Relaxed surfaces of Ti3Al2O (P4132)

Miller indices refer to the conventional cell with roughly a = 6.9 Å. A slab's termination, or an adsorbate's site, needn't be the most stable one. Unless it was free, the lattice is the bulk crystal's, which may come from another functional.

A (111) slab (24 Al, 12 O and 36 Ti atoms), relaxed in r2SCAN with the first 24 atoms held:
72
Lattice="9.7368 0 0 4.8684 8.4323 0 0 0 25.9711" pbc="T T F"
Ti 10.954 4.456 11.325
Ti 8.119 5.15 11.325
Ti 10.137 7.258 11.325
Al 9.037 2.407 11.876
Al 12.87 6.623 11.876
Al 7.303 7.835 11.876
Al 0 0 12.299
Ti 6.902 0.712 12.659
Ti 2.034 2.099 12.659
Ti 5.669 5.622 12.659
O 9.737 5.622 12.659
Al 4.868 2.811 13.018
Al 4.169 0.404 13.441
Al 7.303 3.409 13.441
Al 3.134 4.62 13.441
Ti 10.137 3.985 13.992
Ti 8.119 6.093 13.992
Ti 10.954 6.787 13.992
Ti 1.633 0 14.646
O 7.303 0 14.646
Ti 8.92 1.414 14.646
O 1.217 2.108 14.646
O 6.086 6.324 14.646
Ti 4.052 7.018 14.646
Ti 10.034 1.529 7.478
Ti 6.044 7.411 7.478
Ti 13.133 7.925 7.478
Al 3.028 1.054 7.778
Al 7.31 2.095 7.778
Al 4.267 5.283 7.778
Al 4.868 2.811 8.281
Ti 5.691 0.088 8.744
Ti 2.099 3.46 8.744
Ti 6.816 4.884 8.744
O 0 0 8.834
Al 9.737 5.622 8.999
Al 9.024 3.216 9.417
Al 12.176 6.207 9.417
Al 8.01 7.441 9.417
Ti 8.107 0.448 10.062
Ti 1.203 1.188 10.062
Ti 5.295 6.796 10.062
Ti 4.039 1.413 10.649
Ti 6.494 2.791 10.649
Ti 4.072 4.228 10.649
O 6.075 0.69 10.684
O 2.429 2.826 10.684
O 6.101 4.916 10.684
Ti 6.091 1.646 15.315
Ti 3.248 2.334 15.315
Ti 5.266 4.452 15.315
Al 8.036 3.745 15.846
Al 12.213 5.087 15.846
Al 8.962 8.033 15.846
Al 9.737 5.622 16.172
O 4.868 2.811 16.621
Ti 10.585 2.769 16.654
Ti 6.843 6.313 16.654
Ti 11.783 7.782 16.654
Al 0 0 17.011
Al 2.472 0.618 17.588
Al 7.966 1.831 17.588
Al 4.168 5.983 17.588
Ti 5.207 1.148 17.869
Ti 3.259 3.349 17.869
Ti 6.139 3.936 17.869
O 11.027 3.761 18.456
Ti 9.056 4.222 18.5
O 7.481 5.435 18.456
Ti 11.289 5.732 18.5
Ti 8.865 6.911 18.5
O 10.703 7.669 18.456

A (111) slab (24 Al, 12 O and 36 Ti atoms), relaxed in r2SCAN with the first 24 atoms held:
72
Lattice="9.7368 0 0 4.8684 8.4323 0 0 0 26.2024" pbc="T T F"
Al 9.737 5.622 11.325
O 4.868 2.811 11.685
Ti 10.538 2.811 11.685
Ti 6.902 6.333 11.685
Ti 11.771 7.721 11.685
Al 0 0 12.044
Al 2.434 0.598 12.467
Al 8.002 1.809 12.467
Al 4.169 6.025 12.467
Ti 5.269 1.174 13.018
Ti 3.251 3.282 13.018
Ti 6.086 3.976 13.018
O 10.954 3.513 13.672
Ti 8.92 4.207 13.672
O 7.303 5.622 13.672
Ti 11.37 5.622 13.672
Ti 8.92 7.036 13.672
O 10.954 7.73 13.672
Ti 10.137 1.637 14.326
Ti 6.086 7.267 14.326
Ti 12.988 7.961 14.326
Al 3.134 1.002 14.877
Al 7.303 2.213 14.877
Al 4.169 5.218 14.877
Al 0 0 7.416
Ti 7.017 0.712 7.88
Ti 1.976 1.999 7.88
Ti 5.612 5.721 7.88
Al 4.868 2.811 7.99
O 9.737 5.622 8.072
Al 4.148 0.392 8.403
Al 7.324 3.396 8.403
Al 3.134 4.644 8.403
Ti 10.187 4.024 9.039
Ti 8.128 6.03 9.039
Ti 10.895 6.81 9.039
Ti 8.931 1.419 9.687
O 10.953 2.124 9.717
O 6.1 6.316 9.717
Ti 13.779 7.025 9.687
Ti 6.5 8.421 9.687
O 12.157 8.424 9.717
Ti 6.071 1.641 10.355
Ti 3.254 2.355 10.355
Ti 5.28 4.437 10.355
Al 7.992 3.806 10.872
Al 12.182 5.018 10.872
Al 9.037 8.041 10.872
Al 4.868 2.811 15.254
Ti 11.773 3.534 15.625
Ti 6.911 4.902 15.625
Ti 10.526 8.429 15.625
O 0 0 15.773
Al 9.737 5.622 16.053
Al 9.041 3.21 16.445
Al 12.173 6.225 16.445
Al 7.996 7.429 16.445
Ti 8.054 0.412 17.092
Ti 1.198 1.251 17.092
Ti 5.352 6.769 17.092
Ti 3.968 1.481 17.514
Ti 6.471 2.696 17.514
Ti 4.167 4.256 17.514
O 5.962 0.764 17.67
O 2.549 2.887 17.67
O 6.094 4.781 17.67
Ti 11.007 4.275 18.196
Ti 7.936 5.194 18.196
Ti 10.267 7.395 18.196
Al 8.918 2.554 18.863
Al 12.803 6.446 18.863
Al 7.49 7.865 18.863

A (221) slab (40 Al, 20 O and 60 Ti atoms), relaxed in r2SCAN with the first 38 atoms held:
120
Lattice="9.7368 0 0 4.8684 14.6052 0 0 0 26.0529" pbc="T T F"
Al 8.002 0.345 10.915
Ti 6.902 2.984 10.981
Al 7.303 5.792 11
Ti 10.954 12.715 10.974
Ti 4.052 9.593 11.177
Ti 10.137 6.496 11.374
O 6.086 8.925 11.366
Al 4.169 2.9 11.818
Ti 5.669 14.2 11.94
O 9.737 14.2 11.94
Al 9.037 10.893 12.062
O 10.954 4.868 12.514
Ti 5.269 7.297 12.506
Ti 8.92 4.201 12.703
Ti 6.086 1.078 12.906
Al 12.171 8.002 12.88
Ti 11.771 10.81 12.899
Al 12.87 13.449 12.965
Ti 3.251 0.411 13.095
Ti 1.633 2.84 13.087
O 7.303 2.84 13.087
Ti 3.251 5.269 13.08
Al 9.737 8.692 13.124
Al 4.868 11.593 13.051
Al 8.002 6.836 13.209
Ti 6.086 4.601 13.269
Ti 6.902 9.475 13.276
Al 7.303 12.283 13.295
Ti 8.92 1.479 13.472
O 1.217 0.811 13.661
Ti 10.137 12.988 13.669
Al 4.169 9.392 14.113
O 4.868 6.086 14.235
Ti 10.538 6.086 14.235
Al 4.169 2.779 14.357
O 10.954 11.36 14.809
Ti 5.269 13.789 14.801
Ti 8.92 10.692 14.998
Ti 5.632 1.451 7.516
Al 4.234 12.554 7.484
O 9.737 1.593 7.677
O 6.103 6.301 8.102
Ti 9.972 8.815 8.053
Al 3.114 0.571 8.241
Al 7.331 9.575 8.19
Ti 4.102 5.766 8.251
Ti 1.247 2.843 8.391
O 2.505 4.487 8.362
Al 3.019 8.399 8.41
Ti 6.804 12.47 8.413
Al 9.683 13.272 8.414
Ti 8.106 1.976 8.546
Ti 6.474 4.401 8.523
Al 4.85 10.294 8.494
Ti 8.107 6.885 8.567
Al 12.143 13.916 8.635
Ti 10.959 6.202 8.74
Ti 11.856 11.072 8.753
Ti 0.441 0.098 8.994
Ti 4.074 3.136 8.968
O 6.078 2.448 9.15
Al 9.043 11.026 9.471
Al 9.021 4.424 9.629
Ti 5.676 7.727 9.588
O 9.73 7.69 9.707
Ti 5.286 0.799 10.225
O 6.104 13.022 10.231
Ti 13.814 12.316 10.402
Al 2.43 1.519 10.556
Ti 2.046 4.358 10.599
Al 3.156 7.005 10.612
Ti 10.942 9.192 10.614
Al 4.859 5.115 10.798
Ti 8.094 8.514 10.798
Ti 6.494 10.926 10.783
O 12.172 10.946 10.793
Ti 8.126 13.393 10.785
Al 9.734 2.247 10.866
Ti 6.927 2.68 15.166
Ti 6.077 7.561 15.205
Al 12.211 14.52 15.161
Al 8 5.348 15.282
Al 4.861 0.553 15.364
Al 9.741 3.461 15.387
Ti 3.257 6.887 15.395
O 7.295 9.342 15.374
Ti 11.366 9.364 15.392
Ti 12.97 11.768 15.371
Ti 2.051 1.329 15.589
Al 2.456 4.173 15.626
Ti 6.075 11.092 15.559
Al 8.021 13.274 15.556
Ti 8.948 7.989 15.749
O 10.981 7.304 15.924
Ti 5.333 4.845 16.04
O 4.865 12.585 16.467
Al 9.033 1.284 16.614
Ti 10.555 12.547 16.575
Al 4.179 9.261 16.697
O 6.06 3.142 17.148
Ti 10.172 5.697 17.069
Ti 4.135 2.534 17.193
Ti 6.985 9.219 17.411
Ti 6.094 14.061 17.432
Ti 6.455 1.139 17.531
Ti 7.941 3.702 17.501
Al 7.304 6.405 17.524
Ti 12.985 13.373 17.607
Al 9.717 9.988 17.688
O 2.517 1.193 17.809
Ti 1.326 2.817 17.78
Al 4.801 7.037 17.751
Ti 11.697 7.844 17.787
Al 7.892 11.877 17.756
Ti 8.956 14.506 17.887
Al 3.029 5.117 17.965
Al 12.198 10.703 17.974
Ti 5.115 11.451 18.123
O 10.983 13.916 18.094
Al 9.121 7.694 18.68

A (110) slab (24 Al, 12 O and 36 Ti atoms), relaxed in r2SCAN:
72
Lattice="6.885 0 0 0 9.7368 0 0 0 28.5042" pbc="T T F"
Al 3.913 2.377 7.417
Al 4.693 4.925 7.417
Ti 5.389 7.599 7.509
Ti 3.217 9.441 7.509
Al 5.78 0.611 7.985
Al 2.827 6.692 7.985
O 0.861 3.651 8.477
Ti 1.453 1.65 8.639
Ti 0.269 5.653 8.639
Ti 0.861 8.52 9.005
Ti 5.97 3.228 9.302
Ti 2.636 4.074 9.302
O 2.597 0.01 9.423
O 6.009 7.292 9.423
Ti 4.303 8.52 9.831
Ti 3.721 1.641 10.203
Ti 4.885 5.662 10.203
Al 6.369 0.717 10.541
Al 2.237 6.586 10.541
O 4.303 3.651 10.584
Al 1.221 2.427 11.327
Al 0.501 4.876 11.327
Ti 6.605 7.69 11.415
Ti 2.001 9.349 11.415
Ti 5.462 2.833 12.21
Ti 3.145 4.47 12.21
Al 4.685 0.001 12.334
Al 3.922 7.302 12.334
Al 2.955 1.73 13.04
Al 5.651 5.573 13.04
O 0.861 8.52 13.029
Ti 0.29 0.817 13.446
Ti 1.431 6.486 13.446
Ti 0.861 3.651 13.84
O 6.024 2.438 14.252
O 2.582 4.865 14.252
Ti 6.024 8.109 14.252
Ti 2.582 8.931 14.252
Ti 4.303 3.651 14.664
Ti 4.874 0.817 15.058
Ti 3.732 6.486 15.058
Al 2.208 1.73 15.464
Al 6.398 5.573 15.464
O 4.303 8.52 15.475
Al 0.479 0.001 16.171
Al 1.242 7.302 16.171
Ti 6.587 2.833 16.295
Ti 2.019 4.47 16.295
Ti 5.444 7.69 17.09
Ti 3.162 9.349 17.09
Al 3.943 2.427 17.177
Al 4.663 4.876 17.177
O 0.861 3.651 17.921
Al 5.679 0.717 17.963
Al 2.927 6.586 17.963
Ti 1.443 1.641 18.301
Ti 0.278 5.662 18.301
Ti 0.861 8.52 18.673
O 2.567 0.01 19.081
O 6.039 7.292 19.081
Ti 6.079 3.228 19.202
Ti 2.528 4.074 19.202
Ti 4.303 8.52 19.499
Ti 3.711 1.65 19.865
Ti 4.895 5.653 19.865
O 4.303 3.651 20.027
Al 6.269 0.611 20.519
Al 2.337 6.692 20.519
Ti 6.659 7.599 20.995
Ti 1.947 9.441 20.995
Al 1.251 2.377 21.087
Al 0.47 4.925 21.087

A (211) slab (32 Al, 16 O and 48 Ti atoms), relaxed in r2SCAN:
96
Lattice="9.7368 0 0 0 11.9251 0 0 0 25.9251" pbc="T T F"
Al 8.842 1.138 7.579
Ti 7.915 10.333 7.562
Ti 6.81 2.998 7.753
Ti 1.214 11.322 7.867
Al 9.712 3.61 8.044
O 6.022 10.447 8.042
Al 7.965 7.694 8.283
Ti 5.286 8.316 8.272
Al 2.521 8.853 8.538
Ti 4.164 11.035 8.453
Al 2.503 4.129 8.579
O 2.573 0.473 8.706
Ti 0.805 6.492 8.82
Ti 6.462 0.476 8.889
O 4.995 6.463 8.939
Al 8.024 5.221 9.057
Ti 4.034 1.783 9.223
Al 0.037 9.228 9.308
Ti 5.314 4.573 9.442
O 6.037 2.503 9.477
Al 9.027 11.639 9.739
Ti 1.222 1.767 9.799
Ti 3.275 6.486 10.038
Ti 6.879 9.765 9.989
Ti 8.12 2.475 10.141
Ti 2.043 11.072 10.421
Ti 6.115 7.138 10.521
Al 4.128 9.227 10.562
Ti 0.417 4.452 10.783
O 1.219 6.447 10.813
Al 4.87 11.63 11.017
Al 3.128 3.707 11.058
Ti 8.917 7.138 11.06
O 0.023 2.487 11.509
Ti 5.673 2.481 11.541
Al 7.313 4.845 11.526
Ti 1.631 8.442 11.519
Al 7.316 0.131 11.591
O 7.331 8.459 11.61
Al 3.13 1.308 11.926
Ti 8.932 9.779 12.064
Ti 0.393 0.511 12.248
Al 4.865 5.24 12.163
O 1.21 10.429 12.284
Al 4.169 7.663 12.583
Ti 2.03 5.806 12.662
Ti 6.096 9.767 12.789
Ti 8.106 2.498 12.955
Ti 3.237 10.421 12.97
Ti 1.227 3.152 13.136
Al 9.038 5.256 13.342
Ti 6.898 7.113 13.263
O 6.078 2.49 13.641
Ti 5.262 0.482 13.678
Al 9.733 7.679 13.762
Ti 4.064 3.14 13.862
Al 7.999 11.611 13.999
Al 2.448 0.863 14.334
O 2.462 4.459 14.315
Ti 6.5 4.477 14.406
Al 2.445 8.074 14.399
Ti 0.804 10.437 14.384
O 4.892 10.432 14.416
Al 0.002 1.289 14.908
Ti 4.048 5.781 14.865
Al 7.997 9.212 14.867
O 6.087 6.472 15.112
Ti 5.285 8.466 15.142
Al 8.997 3.692 15.363
Ti 1.246 5.78 15.404
Ti 6.912 1.847 15.504
Ti 3.252 10.444 15.784
Ti 2.011 3.153 15.936
Ti 8.143 6.432 15.887
Ti 6.09 11.152 16.126
Al 4.158 1.28 16.186
O 1.169 10.416 16.448
Ti 0.445 8.346 16.483
Al 4.906 3.691 16.617
Ti 8.903 11.136 16.702
Al 3.156 7.698 16.868
Ti 1.593 0.518 17.036
O 0.127 6.456 16.986
Ti 5.673 6.427 17.105
O 7.442 0.521 17.219
Al 7.371 8.79 17.346
Al 7.39 4.065 17.387
Ti 9.032 1.884 17.472
Al 3.096 5.225 17.642
Ti 0.417 4.603 17.653
O 1.154 2.472 17.884
Al 4.843 9.309 17.881
Ti 6.082 1.597 18.058
Ti 1.942 9.92 18.172
Al 3.974 11.781 18.346
Ti 3.047 2.586 18.364

A (100) slab (16 Al, 8 O and 24 Ti atoms), relaxed in r2SCAN:
48
Lattice="6.885 0 0 0 6.885 0 0 0 27.8815" pbc="T T F"
Ti 4.375 1.818 7.484
Al 2.883 6.285 7.475
O 5.954 0.895 8.036
Al 4.764 4.532 8.071
Ti 2.045 3.785 8.155
Ti 0.225 6.208 8.489
Ti 6.588 2.561 9.068
Al 2.263 1.215 9.22
O 0.801 4.364 9.602
Ti 4.848 0.279 9.717
Al 3.953 2.97 9.977
Ti 2.55 5.486 10.235
Ti 6.051 4.878 10.762
Al 0.517 0.507 10.99
Ti 1.44 3.155 11.328
O 4.292 5.975 11.36
Al 5.658 2.217 11.718
Ti 3.154 0.864 11.944
Ti 3.736 4.293 12.52
Al 1.226 5.658 12.717
O 2.582 2.586 13.084
Ti 5.457 6.593 13.077
Al 6.393 3.938 13.444
Ti 0.866 1.436 13.637
Ti 4.309 2.007 14.245
Al 2.95 6.39 14.438
O 6.024 0.856 14.797
Ti 2.014 3.734 14.804
Al 4.668 4.67 15.165
Ti 0.293 6.035 15.362
Ti 6.596 2.579 15.937
Al 2.215 1.225 16.163
O 0.849 4.353 16.521
Ti 4.882 0.288 16.553
Al 3.96 2.935 16.891
Ti 2.609 5.449 17.12
Ti 5.993 4.842 17.647
Al 0.51 0.472 17.904
Ti 1.406 3.164 18.165
O 4.244 5.963 18.279
Al 5.706 2.227 18.661
Ti 3.146 0.881 18.813
Ti 3.667 4.12 19.393
Ti 5.487 6.543 19.726
O 2.511 2.547 19.845
Al 1.321 5.796 19.81
Ti 0.933 1.624 20.397
Al 6.326 4.043 20.406

A (310) slab (40 Al, 20 O and 60 Ti atoms), relaxed in r2SCAN:
120
Lattice="6.885 0 0 0 21.7722 0 0 0 25.7486" pbc="T T F"
Al 4.683 18.86 7.417
O 0.805 17.502 7.749
Ti 6.539 10.967 8.025
Ti 5.035 3.158 8.097
O 5.925 4.869 8.118
Al 6.423 13.71 8.114
Al 5.787 8.306 8.187
Ti 0.658 6.074 8.261
Ti 6.084 16.589 8.286
Al 3.878 10.071 8.356
Al 0.525 1.686 8.544
Al 2.288 3.696 8.542
Ti 3.785 14.776 8.543
Ti 2.548 17.31 8.536
Ti 2.007 12.211 8.604
Al 2.873 20.235 8.649
Ti 5.429 21.402 8.578
Ti 0.28 19.087 8.805
Ti 4.215 5.857 8.884
O 2.473 7.031 9.005
Ti 1.429 8.831 9.122
Ti 3.199 1.165 9.395
Al 4.677 12.292 9.493
O 4.371 16.385 9.546
Al 1.262 14.873 9.637
O 0.885 10.847 9.651
Ti 6.556 4.363 10.06
Ti 4.909 18.302 10.155
O 6.01 20.169 10.162
Al 5.68 1.728 10.416
Al 6.342 7.195 10.443
Ti 0.888 21.417 10.353
Ti 3.707 8.139 10.488
Ti 6.005 9.99 10.535
Al 3.903 3.586 10.584
Ti 1.979 5.793 10.678
Ti 5.516 14.882 10.677
Al 0.519 17.083 10.796
Ti 2.589 10.687 10.887
Ti 0.288 12.526 10.88
Al 2.97 13.512 10.919
Al 2.242 18.982 10.855
Ti 4.318 21.047 11.095
Ti 1.436 2.345 11.24
O 2.6 0.53 11.286
Ti 3.159 16.321 11.348
Al 4.644 5.754 11.678
O 0.881 4.337 11.784
O 4.296 9.802 11.79
Al 1.223 8.387 11.864
Ti 6.612 19.582 12.141
Ti 4.89 11.811 12.363
O 6.039 13.603 12.352
Ti 0.873 14.875 12.505
Al 6.382 0.641 12.64
Al 5.664 16.956 12.64
Ti 3.727 1.642 12.706
Ti 6.026 3.444 12.703
Al 3.932 18.815 12.774
Ti 5.449 8.341 12.853
Ti 2.007 21.051 12.895
Ti 2.583 4.176 13.045
Ti 0.285 5.978 13.043
Al 0.49 10.578 12.974
Al 2.94 6.979 13.109
Al 2.222 12.437 13.109
Ti 4.315 14.517 13.244
O 2.596 15.789 13.397
Ti 1.447 17.581 13.386
Ti 3.169 9.811 13.608
Al 4.665 21.005 13.884
O 4.324 3.283 13.965
O 0.854 19.591 13.958
Al 1.202 1.867 14.071
Ti 6.602 13.072 14.4
Ti 4.879 5.276 14.509
O 6.042 7.091 14.463
Ti 0.876 8.345 14.654
Al 6.412 15.88 14.83
Al 5.684 10.411 14.893
Ti 3.731 16.866 14.868
Ti 6.032 18.706 14.862
Al 3.962 12.31 14.952
Ti 5.421 1.827 15.07
Ti 2.074 14.511 15.072
Al 0.461 4.035 15.165
Ti 2.562 19.403 15.213
Al 2.9 0.426 15.305
Al 2.237 5.892 15.332
Ti 0.264 21.253 15.261
Ti 4.331 7.975 15.396
O 2.567 9.224 15.587
Ti 1.467 11.09 15.593
Ti 3.113 3.257 15.688
Al 4.705 14.519 16.112
O 4.327 18.546 16.097
O 0.929 13.007 16.203
Al 1.235 17.1 16.256
Ti 6.641 6.455 16.353
Ti 4.871 20.562 16.626
O 5.915 0.589 16.744
Ti 0.772 1.763 16.864
Ti 3.722 10.306 16.943
Al 6.316 9.158 17.1
Ti 5.449 17.182 17.145
Al 5.731 3.925 17.207
Al 3.967 5.934 17.205
Ti 1.987 7.991 17.171
Ti 5.991 12.082 17.213
Ti 0.343 14.616 17.206
Al 0.436 19.321 17.393
Ti 4.1 1.546 17.488
Ti 2.641 12.804 17.463
O 2.483 2.751 17.63
Al 2.981 15.683 17.634
Al 2.345 21.087 17.562
Ti 1.592 4.462 17.652
Ti 3.096 18.425 17.724
O 4.247 11.891 17.999
Al 1.24 10.532 18.332

A (210) slab (32 Al, 16 O and 48 Ti atoms), relaxed in r2SCAN with the first 34 atoms held:
96
Lattice="6.885 0 0 0 15.3953 0 0 0 26.5893" pbc="T T F"
Ti 2.015 0.901 11.298
Al 3.937 14.077 11.526
Al 5.658 12.21 11.641
O 4.303 5.003 11.805
O 6.024 8.852 11.805
Ti 0.861 10.139 11.795
Al 1.227 3.628 12.084
Ti 4.869 7.059 12.068
Al 4.669 0.991 12.296
Ti 1.427 12.954 12.311
Ti 4.303 9.875 12.585
O 2.582 11.162 12.575
O 0.861 15.01 12.575
Al 2.216 7.804 12.738
Al 0.495 5.937 12.853
Ti 5.458 3.717 13.081
Al 2.948 2.416 13.508
Ti 0.294 1.418 13.598
Ti 3.148 5.267 13.598
Ti 6.024 14.231 13.598
Ti 6.591 8.589 13.861
Ti 3.737 12.438 13.861
Ti 2.582 15.02 13.861
Al 6.39 11.44 13.95
Ti 2.015 10.139 14.377
Al 3.937 7.919 14.605
Al 5.658 6.052 14.72
O 6.024 2.694 14.884
Ti 0.861 3.98 14.874
O 4.303 14.241 14.884
Ti 4.869 0.901 15.147
Al 1.227 12.865 15.163
Ti 1.427 6.796 15.391
Al 4.669 10.228 15.375
Al 2.874 14.765 7.263
Ti 6.19 11.218 7.511
Al 6.387 8.365 7.63
Ti 3.032 2.236 7.7
Ti 2.457 12.016 7.696
Ti 0.323 13.754 7.662
Ti 6.52 5.648 7.889
Ti 3.789 9.498 7.923
Ti 1.996 6.945 8.3
Al 5.717 2.982 8.404
Al 3.853 4.78 8.369
O 4.36 11.253 8.597
O 6.011 14.922 8.749
Ti 0.786 0.894 8.784
Al 1.25 9.744 8.933
Ti 4.876 13.178 9.015
Al 4.651 7.142 9.175
Ti 1.402 3.71 9.265
Ti 4.419 0.626 9.392
O 0.854 5.758 9.515
O 2.559 1.86 9.553
Al 2.235 13.968 9.646
Al 0.525 12.061 9.772
Ti 5.503 9.901 9.995
Al 2.95 8.568 10.41
Ti 6.006 5.01 10.524
Ti 0.273 7.579 10.498
Ti 3.152 11.394 10.474
Al 6.363 2.223 10.832
Ti 3.726 3.193 10.774
Ti 2.576 5.774 10.793
Ti 6.607 14.745 10.806
Ti 4.294 3.736 15.671
O 2.549 4.993 15.664
O 0.892 8.861 15.657
Al 2.255 1.629 15.803
Al 0.461 15.17 15.954
Ti 5.414 12.947 16.182
Ti 6.068 8.086 16.633
Al 2.915 11.618 16.606
Ti 3.113 14.517 16.627
Ti 0.305 10.664 16.683
Ti 6.627 2.359 16.887
Ti 3.724 6.274 16.881
Ti 2.589 8.815 16.982
Al 6.375 5.285 17.068
Ti 1.968 3.937 17.5
Al 4.029 1.834 17.679
O 4.309 8.071 17.909
Al 5.702 15.244 17.932
O 5.965 11.948 17.989
Ti 0.795 13.165 17.968
Ti 4.934 10.176 18.144
Al 1.281 6.649 18.297
Ti 1.449 0.653 18.366
O 1.019 2.544 18.422
Al 4.504 4.291 18.508
Ti 3.986 13.054 18.645
O 2.443 14.31 18.631
Ti 5.511 7.063 19.012
Al 2.332 10.86 18.957
Al 0.47 9.008 19.056

A (520) slab (64 Al, 32 O and 96 Ti atoms), relaxed in r2SCAN:
192
Lattice="6.885 0 0 0 37.0767 0 0 0 24.9353" pbc="T T F"
Al 4.688 34.561 7.333
Al 2.836 20.262 7.39
Al 5.788 8.725 7.632
Ti 5.055 3.6 7.727
O 5.952 5.308 7.673
Ti 0.646 6.546 7.75
Al 3.919 10.564 7.698
O 0.806 33.217 7.733
Ti 2.604 17.448 7.817
Ti 0.268 19.361 7.778
Ti 2.076 12.493 7.924
Ti 3.047 23.23 7.986
Al 2.307 4.163 8.147
Al 0.547 2.15 8.232
Al 6.396 29.406 8.315
Ti 6.084 32.33 8.31
Ti 5.445 0.091 8.361
Ti 4.24 6.35 8.388
Ti 6.512 26.653 8.382
O 2.51 7.534 8.471
Ti 1.494 9.345 8.507
Ti 2.55 33.064 8.532
Al 2.884 36.007 8.488
Al 1.062 15.166 8.552
Al 4.728 12.837 8.68
O 4.197 16.809 8.688
Al 5.719 23.939 8.719
Ti 3.775 30.52 8.678
Ti 0.285 34.856 8.704
Al 3.845 25.742 8.8
O 0.878 11.386 8.937
O 6.028 20.481 8.883
Ti 1.983 27.952 8.887
Ti 0.838 21.796 8.982
Ti 3.222 1.671 9.108
Ti 4.859 18.669 9.06
Ti 6.579 4.9 9.633
Ti 4.394 21.49 9.563
Ti 1.396 24.594 9.625
O 4.361 32.19 9.574
Ti 5.333 15.474 9.665
Al 0.544 17.466 9.654
Al 2.212 19.424 9.725
Al 1.247 30.676 9.745
Ti 6.043 10.568 9.792
O 2.564 22.735 9.822
Al 4.646 28.066 9.754
Al 6.377 7.748 9.902
Ti 3.761 8.69 9.887
Al 2.913 14.062 10.04
O 0.856 26.646 9.997
O 6.023 36.011 10.002
Ti 0.909 0.195 10.133
Al 5.702 2.279 10.102
Ti 0.283 13.083 10.114
Ti 4.916 34.14 10.089
Al 3.925 4.144 10.19
Ti 1.998 6.366 10.18
Ti 2.641 11.251 10.206
Ti 3.12 16.904 10.499
Al 2.253 34.86 10.75
Ti 5.505 30.762 10.785
Al 0.523 32.954 10.791
Ti 1.457 2.938 10.9
Ti 6.602 20.138 10.91
Ti 4.335 36.934 10.893
O 2.618 1.123 11.025
Ti 6.005 25.828 10.953
O 4.343 10.389 11.107
Al 6.362 23.015 11.098
Ti 3.719 23.988 11.098
Ti 0.262 28.404 11.12
Al 2.948 29.394 11.111
Al 4.667 6.357 11.188
Al 1.249 9.004 11.254
Ti 2.559 26.565 11.282
O 0.905 4.952 11.354
O 6 14.23 11.43
Ti 3.152 32.218 11.382
Ti 0.831 15.496 11.543
Ti 2.001 21.661 11.513
Ti 4.894 12.422 11.568
Al 5.677 17.557 11.562
Al 3.932 19.429 11.603
Ti 6.631 35.529 12.002
Ti 5.472 8.996 12.243
O 4.288 25.731 12.221
Ti 6.048 4.098 12.314
Al 0.495 11.233 12.255
Al 2.22 13.092 12.303
Ti 4.316 15.171 12.306
Ti 1.416 18.258 12.304
Al 6.406 1.302 12.372
Ti 3.751 2.3 12.395
Ti 0.308 6.649 12.541
O 2.55 16.417 12.457
Al 4.666 21.702 12.485
Al 1.224 24.324 12.451
O 5.992 29.609 12.478
Ti 2.606 4.851 12.621
Al 2.964 7.648 12.563
Ti 4.859 27.768 12.632
Ti 0.874 30.856 12.629
Al 5.662 32.934 12.632
O 0.846 20.296 12.714
Al 3.937 34.793 12.681
Ti 2.029 37.031 12.693
Ti 3.188 10.498 12.934
Al 0.489 26.597 13.332
Ti 5.444 24.365 13.422
Al 2.235 28.469 13.374
Ti 4.274 30.53 13.392
Ti 1.452 33.604 13.367
O 2.558 31.796 13.506
O 4.348 3.998 13.581
Ti 6.595 13.808 13.553
Al 1.224 2.592 13.747
Ti 6.002 19.461 13.654
Al 4.692 37.022 13.681
Al 6.39 16.632 13.824
Ti 3.704 17.622 13.815
Ti 0.276 22.038 13.837
Al 2.92 23.011 13.837
O 0.9 35.637 13.828
O 6.061 7.827 13.91
Ti 4.9 6.012 14.035
Ti 0.892 9.092 14.042
Ti 2.563 20.198 13.982
Ti 3.16 25.888 14.025
Al 3.965 13.072 14.144
Al 5.695 11.167 14.185
Ti 2.063 15.264 14.15
Ti 6.562 29.122 14.436
Al 0.483 4.805 14.746
Ti 6.083 34.776 14.729
Ti 5.441 2.584 14.755
Al 2.26 6.67 14.833
Ti 4.352 8.754 14.802
Ti 1.474 11.887 14.846
Ti 3.725 32.943 14.821
O 2.58 10.015 14.933
O 4.299 19.38 14.938
Al 6.356 31.964 14.896
Ti 0.318 0.26 15.048
Al 2.935 1.202 15.033
O 6.006 23.292 15.114
Ti 2.6 35.459 15.143
Al 4.689 15.35 15.191
Al 1.204 17.96 15.181
Al 5.654 26.603 15.21
Ti 3.137 4.049 15.302
Ti 4.838 21.433 15.31
Al 3.986 28.56 15.281
Ti 1.891 30.552 15.27
O 0.919 13.836 15.361
Ti 0.951 24.536 15.372
Ti 6.664 7.279 15.827
Ti 1.417 27.357 15.875
Ti 5.426 18.074 16.048
Ti 4.281 24.231 15.953
O 4.321 34.64 15.998
Al 0.402 20.284 16.136
O 2.586 25.545 16.052
Ti 3.728 11.17 16.231
Al 2.276 22.087 16.217
O 0.755 29.217 16.247
Ti 0.333 15.506 16.257
Al 1.286 33.19 16.255
Al 6.326 10.019 16.447
Ti 5.993 12.962 16.403
Al 4.504 30.86 16.383
Ti 4.936 36.681 16.428
O 5.953 1.415 16.465
Ti 0.797 2.6 16.548
Ti 2.003 8.859 16.574
Ti 2.641 13.696 16.625
Al 2.953 16.621 16.621
Ti 3.07 19.373 16.554
Al 3.99 6.799 16.703
Al 5.75 4.787 16.788
Ti 6.489 22.796 16.949
Ti 5.519 33.533 17.011
Ti 6.047 28.578 17.119
Ti 4.088 2.404 17.186
Ti 1.613 5.349 17.208
O 4.248 12.809 17.202
Ti 3.711 26.665 17.158
Al 0.477 35.462 17.237
Al 2.346 0.225 17.303
O 2.509 3.642 17.263
Al 6.279 25.764 17.545
Al 1.245 11.465 17.603
